Relaxed crystal structures

Li3Ni3OF7 (R3m), relaxed in r2SCAN+U:
{"group": "R3m", "cell": {"a": 5.94, "c": 14.387}, "sites": [["Li", "3a", 0, 0, 0], ["Li", "3a", 0, 0, 0.2563], ["Li", "3a", 0, 0, 0.6231], ["Ni", "9b", 0.1609, 0.8391, 0.454], ["O", "3a", 0, 0, 0.3855], ["F", "3a", 0, 0, 0.8642], ["F", "9b", 0.1572, 0.8428, 0.7096], ["F", "9b", 0.1753, 0.8247, 0.2066]]}

Rb2AgNiF6 (I4/mmm), relaxed in r2SCAN+U:
{"group": "I4/mmm", "cell": {"a": 5.853, "c": 8.82}, "sites": [["Rb", "4d", 0, 0.5, 0.25], ["Ni", "2a", 0, 0, 0], ["Ag", "2b", 0, 0, 0.5], ["F", "8h", 0.242, 0.242, 0], ["F", "4e", 0, 0, 0.2207]]}

K2CuNiF6 (I4/mmm), relaxed in r2SCAN+U:
{"group": "I4/mmm", "cell": {"a": 5.565, "c": 8.45}, "sites": [["K", "4d", 0, 0.5, 0.25], ["Ni", "2a", 0, 0, 0], ["Cu", "2b", 0, 0, 0.5], ["F", "8h", 0.2561, 0.2561, 0], ["F", "4e", 0, 0, 0.2323]]}

Rb2NiPdF6 (R3m), relaxed in r2SCAN+U:
{"group": "R3m", "cell": {"a": 6.003, "c": 30.272}, "sites": [["Rb", "3a", 0, 0, 0.128], ["Rb", "3a", 0, 0, 0.2888], ["Rb", "3a", 0, 0, 0.715], ["Rb", "3a", 0, 0, 0.8683], ["Ni", "3a", 0, 0, 0.412], ["Ni", "3a", 0, 0, 0.4989], ["Pd", "3a", 0, 0, 0.5893], ["Pd", "3a", 0, 0, 0.0039], ["F", "9b", 0.8404, 0.1596, 0.3769], ["F", "9b", 0.1484, 0.8516, 0.4564], ["F", "9b", 0.846, 0.154, 0.5394], ["F", "9b", 0.1669, 0.8331, 0.6295]]}

Mg2Ni5O4F6 (R-3m), relaxed in r2SCAN+U:
{"group": "R-3m", "cell": {"a": 3.008, "c": 69.372}, "sites": [["Ni", "3a", 0, 0, 0], ["Ni", "6c", 0, 0, 0.7009], ["Ni", "6c", 0, 0, 0.4018], ["Mg", "6c", 0, 0, 0.4672], ["O", "6c", 0, 0, 0.3505], ["O", "6c", 0, 0, 0.0514], ["F", "6c", 0, 0, 0.7497], ["F", "6c", 0, 0, 0.1201], ["F", "6c", 0, 0, 0.8143]]}

K2NiPdF6 (C2/m), relaxed in r2SCAN+U:
{"group": "C2/m", "cell": {"a": 10.385, "b": 5.684, "c": 11.28, "beta": 120.81}, "sites": [["K", "4i", 0.7281, 0, 0.1199], ["K", "4i", 0.2104, 0, 0.3585], ["Ni", "4i", 0.4694, 0, 0.2496], ["Pd", "2a", 0, 0, 0], ["Pd", "2c", 0, 0, 0.5], ["F", "4i", 0.2451, 0, 0.1214], ["F", "8j", 0.9877, 0.258, 0.1326], ["F", "8j", 0.9292, 0.2441, 0.3535], ["F", "4i", 0.682, 0, 0.377]]}
